Relaxed surfaces of SbZnO3F (Pca21)

Miller indices refer to the conventional cell with roughly a = 5.7 Å, b = 9.3 Å, c = 5.1 Å. A slab's termination, or an adsorbate's site, needn't be the most stable one. Unless it was free, the lattice is the bulk crystal's, which may come from another functional.

A (010) slab (8 F, 24 O, 8 Sb and 8 Zn atoms), relaxed in r2SCAN+rVV10:
48
Lattice="5.1305 0 0 0 5.6568 0 0 0 32.7472" pbc="T T F"
F 0.177 3.553 7.178
F 2.742 4.932 7.178
Zn 3.753 3.559 8.232
Zn 1.187 4.926 8.232
O 2.163 3.579 9.364
O 4.728 4.907 9.364
O 2.208 0.796 9.562
O 4.773 2.032 9.562
Sb 3.901 0.5 10.473
Sb 1.335 2.328 10.473
O 0.466 0.778 11.654
O 3.031 2.05 11.654
O 0.479 3.602 11.808
O 3.044 4.884 11.808
Sb 3.921 3.294 12.987
Sb 1.356 5.191 12.987
O 2.233 3.655 13.895
O 4.798 4.83 13.895
O 2.144 0.821 14.085
O 4.709 2.007 14.085
Zn 3.814 0.547 15.183
Zn 1.248 2.281 15.183
F 0.375 0.736 16.315
F 2.94 2.092 16.315
F 0.375 3.565 16.433
F 2.94 4.92 16.433
Zn 3.814 3.376 17.564
Zn 1.248 5.11 17.564
O 2.144 3.649 18.662
O 4.709 4.836 18.662
O 2.233 0.827 18.852
O 4.798 2.002 18.852
Sb 3.921 0.466 19.76
Sb 1.356 2.363 19.76
O 0.479 0.773 20.939
O 3.044 2.055 20.939
O 0.466 3.607 21.094
O 3.031 4.878 21.094
Sb 3.901 3.329 22.275
Sb 1.335 5.156 22.275
O 2.208 3.625 23.185
O 4.773 4.86 23.185
O 2.163 0.75 23.384
O 4.728 2.078 23.384
Zn 3.753 0.731 24.515
Zn 1.187 2.098 24.515
F 0.177 0.725 25.569
F 2.742 2.104 25.569

A (110) slab (12 F, 36 O, 12 Sb and 12 Zn atoms), relaxed in r2SCAN+rVV10:
72
Lattice="5.1305 0 0 0 10.8797 0 0 0 28.4679" pbc="T T F"
F 0.991 10.462 6.986
O 4.799 2.01 7.342
O 4.575 7.52 7.424
Zn 0.797 8.787 7.671
O 0.331 4.803 7.931
Zn 1.218 1.131 8.221
Sb 4.084 3.448 8.258
O 2.252 2.979 8.654
F 2.851 0.197 8.754
O 3.019 5.381 8.794
O 2.18 8.115 8.97
Sb 3.894 7.138 9.124
Sb 1.34 4.567 9.623
O 4.815 8.798 9.858
F 0.326 0.687 9.967
O 4.873 3.415 10.024
O 0.438 6.372 10.104
Zn 3.724 10.601 10.43
Sb 1.31 8.153 10.792
O 3.04 7.057 11.114
F 2.873 1.481 11.228
O 2.144 4.289 11.291
O 2.099 9.769 11.288
Zn 3.784 3.183 11.749
Zn 1.187 0.591 11.924
O 4.646 10.4 12.263
O 4.668 4.908 12.375
F 0.358 2.307 12.483
O 0.423 7.695 12.546
Sb 3.88 6.516 12.889
Zn 1.223 4.115 13.115
F 2.895 3.05 13.594
O 2.176 5.939 13.646
O 2.997 8.34 13.632
O 2.183 0.216 13.789
Sb 3.874 10.141 13.945
Sb 1.308 7.506 14.523
O 4.748 6.552 14.678
O 4.741 0.829 14.822
O 0.432 9.308 14.836
F 0.329 3.717 14.874
Zn 3.788 2.653 15.352
Sb 1.315 0.251 15.579
O 2.988 9.953 15.922
F 2.924 4.46 15.985
O 2.103 1.86 16.093
O 2.081 7.248 16.204
Zn 3.752 6.177 16.544
Zn 1.219 3.584 16.719
O 4.709 2.479 17.177
F 0.307 5.286 17.24
O 4.665 7.879 17.18
O 0.475 10.591 17.353
Sb 3.875 9.495 17.676
Zn 1.159 7.047 18.037
O 3.003 0.396 18.363
O 2.307 3.353 18.444
F 2.891 6.081 18.501
O 2.25 8.849 18.61
Sb 3.906 2.201 18.845
Sb 1.329 10.51 19.344
O 4.745 9.533 19.497
O 0.454 1.387 19.674
F 0.286 6.571 19.714
O 4.817 3.789 19.814
Sb 1.519 3.32 20.21
Zn 3.783 5.637 20.247
O 2.896 1.965 20.537
Zn 3.362 8.86 20.797
O 2.01 10.127 21.043
O 2.234 4.758 21.126
F 3.556 7.186 21.482

A (010) slab (12 F, 36 O, 12 Sb and 12 Zn atoms), relaxed in r2SCAN+rVV10 with the first 28 atoms held:
72
Lattice="5.1305 0 0 0 5.6568 0 0 0 42.0406" pbc="T T F"
F 0.35 0.736 16.314
F 2.916 2.092 16.314
F 0.35 3.565 16.433
F 2.916 4.92 16.433
Zn 3.788 3.373 17.564
Zn 1.223 5.112 17.564
O 2.12 3.656 18.666
O 4.686 4.829 18.666
O 2.208 0.829 18.849
O 4.773 1.999 18.849
Sb 3.894 0.461 19.758
Sb 1.329 2.367 19.758
O 0.455 0.77 20.928
O 3.02 2.058 20.928
O 0.455 3.599 21.113
O 3.02 4.886 21.113
Sb 3.894 3.289 22.282
Sb 1.329 5.196 22.282
O 2.208 3.658 23.191
O 4.773 4.828 23.191
O 2.12 0.828 23.375
O 4.686 2 23.375
Zn 3.788 0.544 24.476
Zn 1.223 2.284 24.476
F 0.35 0.736 25.607
F 2.916 2.092 25.607
F 0.35 3.565 25.727
F 2.916 4.92 25.727
F 0.153 3.552 7.177
F 2.718 4.933 7.177
Zn 3.728 3.558 8.231
Zn 1.163 4.927 8.231
O 2.139 3.581 9.365
O 4.705 4.904 9.365
O 2.184 0.799 9.557
O 4.749 2.029 9.557
Sb 3.875 0.5 10.471
Sb 1.31 2.329 10.471
O 0.442 0.778 11.651
O 3.008 2.05 11.651
O 0.455 3.601 11.807
O 3.02 4.884 11.807
Sb 3.897 3.294 12.986
Sb 1.332 5.191 12.986
O 2.209 3.655 13.894
O 4.774 4.83 13.894
O 2.119 0.822 14.084
O 4.684 2.007 14.084
Zn 3.788 0.546 15.182
Zn 1.222 2.282 15.182
Zn 3.788 3.374 26.858
Zn 1.222 5.111 26.858
O 2.119 3.65 27.956
O 4.684 4.835 27.956
O 2.209 0.827 28.146
O 4.774 2.002 28.146
Sb 3.897 0.465 29.055
Sb 1.332 2.363 29.055
O 0.455 0.773 30.233
O 3.02 2.056 30.233
O 0.442 3.607 30.389
O 3.008 4.879 30.389
Sb 3.875 3.328 31.57
Sb 1.31 5.157 31.57
O 2.184 3.628 32.483
O 4.749 4.858 32.483
O 2.139 0.752 32.676
O 4.705 2.076 32.676
Zn 3.728 0.73 33.809
Zn 1.163 2.099 33.809
F 0.153 0.723 34.863
F 2.718 2.105 34.863
